Relaxed structures: Fm-3m KCl(100) on Fm-3m RbF(100)

4 cells of KCl(100) on 5 of RbF(100), with [01-1] along [01-3]; the film is strained by +0.1% and +0.1% in the plane and +0.2% along its normal. The learned potential PET-MAD placed the film on the substrate, for up to three pairs of terminations. DFT then relaxed up to 6 Å on each side of the interface, with the rest of the substrate held and the rest of the film rigid, and the same atoms of each slab alone.

The interface (24 Cl, 35 F, 24 K and 35 Rb atoms), relaxed in r2SCAN+rVV10:
118
Lattice="3.9514 7.9028 0 -7.9028 3.9514 0 0 0 50.4" pbc="T T F"
Rb 0 0.001 7.48
F -1.976 1.975 7.533
Rb -3.951 3.952 7.48
Rb 0 3.952 7.48
F -5.927 5.926 7.533
F -1.976 5.927 7.533
F 1.975 5.926 7.533
Rb -3.951 7.904 7.48
Rb 0 7.904 7.48
F -1.976 9.878 7.533
F 0.001 0.005 10.254
Rb -1.966 1.984 10.285
F -3.951 3.956 10.254
F 0.001 3.956 10.254
Rb -5.917 5.936 10.285
Rb -1.966 5.936 10.285
Rb 1.985 5.936 10.285
F -3.951 7.907 10.254
F 0.001 7.907 10.254
Rb -1.966 9.887 10.285
Rb 0 0 13.08
F -1.976 1.976 13.08
Rb -3.951 3.951 13.08
Rb 0 3.951 13.08
F -5.927 5.927 13.08
F -1.976 5.927 13.08
F 1.976 5.927 13.08
Rb -3.951 7.903 13.08
Rb 0 7.903 13.08
F -1.976 9.879 13.08
F 0 0 15.874
Rb -1.976 1.976 15.874
F -3.951 3.951 15.874
F 0 3.951 15.874
Rb -5.927 5.927 15.874
Rb -1.976 5.927 15.874
Rb 1.976 5.927 15.874
F -3.951 7.903 15.874
F 0 7.903 15.874
Rb -1.976 9.879 15.874
Rb 0 0 18.668
F -1.976 1.976 18.668
Rb -3.951 3.951 18.668
Rb 0 3.951 18.668
F -5.927 5.927 18.668
F -1.976 5.927 18.668
F 1.976 5.927 18.668
Rb -3.951 7.903 18.668
Rb 0 7.903 18.668
F -1.976 9.879 18.668
Rb -1.967 1.952 21.38
F -3.926 7.908 21.44
F -7.834 3.932 21.473
F -3.983 3.945 21.486
F -0.007 3.993 21.484
Rb -2.014 5.904 21.509
Rb 2.015 5.933 21.488
Rb -5.928 5.967 21.475
F -0.014 7.842 21.476
Rb -1.943 9.84 21.508
F -1.968 1.922 23.978
Rb -7.779 4.038 24.243
F -5.992 6.087 24.24
Rb -4.018 3.845 24.267
Rb -0.113 4.003 24.256
F 2.128 6.011 24.28
Rb 0.099 7.782 24.26
Rb -3.951 7.922 24.254
F -2.143 5.828 24.423
F -1.851 9.724 24.435
K -2.865 5.293 27.214
K -1.095 9.217 27.215
Cl -1.969 2.257 27.26
Cl -5.941 4.197 27.278
Cl 0.021 6.171 27.3
K 2.885 7.096 27.349
K 1.066 3.135 27.377
Cl -3.972 8.157 27.462
K -1.993 2.24 30.39
Cl 0.982 3.215 30.433
K -5.921 4.2 30.411
Cl -2.966 5.199 30.384
K -0.013 6.188 30.419
Cl 2.957 7.176 30.42
Cl -0.994 9.148 30.382
K -3.948 8.156 30.49
Cl -1.979 2.231 33.536
K 0.985 3.219 33.536
Cl -5.931 4.207 33.536
K -2.967 5.194 33.536
Cl -0.003 6.182 33.536
K 2.96 7.17 33.536
Cl -3.955 8.158 33.536
K -0.991 9.146 33.536
K -1.979 2.231 36.663
Cl 0.985 3.219 36.663
K -5.931 4.207 36.663
Cl -2.967 5.194 36.663
K -0.003 6.182 36.663
Cl 2.96 7.17 36.663
K -3.955 8.158 36.663
Cl -0.991 9.146 36.663
Cl -1.984 2.231 39.791
K 0.996 3.227 39.792
Cl -5.935 4.206 39.791
K -2.956 5.203 39.792
Cl -0.008 6.182 39.791
K 2.971 7.179 39.792
Cl -3.959 8.158 39.791
K -0.98 9.155 39.792
K -1.979 2.232 42.896
Cl 0.984 3.218 42.913
K -5.93 4.208 42.896
Cl -2.967 5.194 42.913
K -0.003 6.184 42.896
Cl 2.96 7.17 42.913
K -3.954 8.159 42.896
Cl -0.991 9.146 42.913

The strained slab of Fm-3m KCl(100) alone (24 Cl and 24 K atoms), relaxed in r2SCAN+rVV10:
48
Lattice="3.9514 7.9028 0 -7.9028 3.9514 0 0 0 28.8" pbc="T T F"
Cl -1.977 2.238 6.597
K 0.985 3.224 6.622
Cl -5.929 4.214 6.595
K -2.964 5.199 6.618
Cl -0.003 6.189 6.596
K 2.961 7.178 6.618
Cl -3.954 8.166 6.591
K -0.989 9.153 6.622
K -1.978 2.232 9.708
Cl 0.985 3.221 9.711
K -5.927 4.208 9.705
Cl -2.967 5.196 9.71
K -0.001 6.184 9.706
Cl 2.962 7.172 9.71
K -3.953 8.159 9.71
Cl -0.992 9.147 9.712
Cl -1.977 2.228 12.831
K 0.987 3.216 12.831
Cl -5.928 4.204 12.831
K -2.965 5.192 12.831
Cl -0.001 6.179 12.831
K 2.962 7.167 12.831
Cl -3.953 8.155 12.831
K -0.989 9.143 12.831
K -1.977 2.228 15.959
Cl 0.987 3.216 15.959
K -5.928 4.204 15.959
Cl -2.965 5.192 15.959
K -0.001 6.179 15.959
Cl 2.962 7.167 15.959
K -3.953 8.155 15.959
Cl -0.989 9.143 15.959
Cl -1.982 2.228 19.087
K 0.998 3.225 19.088
Cl -5.933 4.204 19.087
K -2.954 5.2 19.088
Cl -0.006 6.179 19.087
K 2.973 7.176 19.088
Cl -3.958 8.155 19.087
K -0.978 9.152 19.088
K -1.977 2.23 22.192
Cl 0.986 3.216 22.209
K -5.928 4.205 22.192
Cl -2.965 5.191 22.209
K -0.001 6.181 22.192
Cl 2.962 7.167 22.209
K -3.952 8.157 22.192
Cl -0.989 9.143 22.209
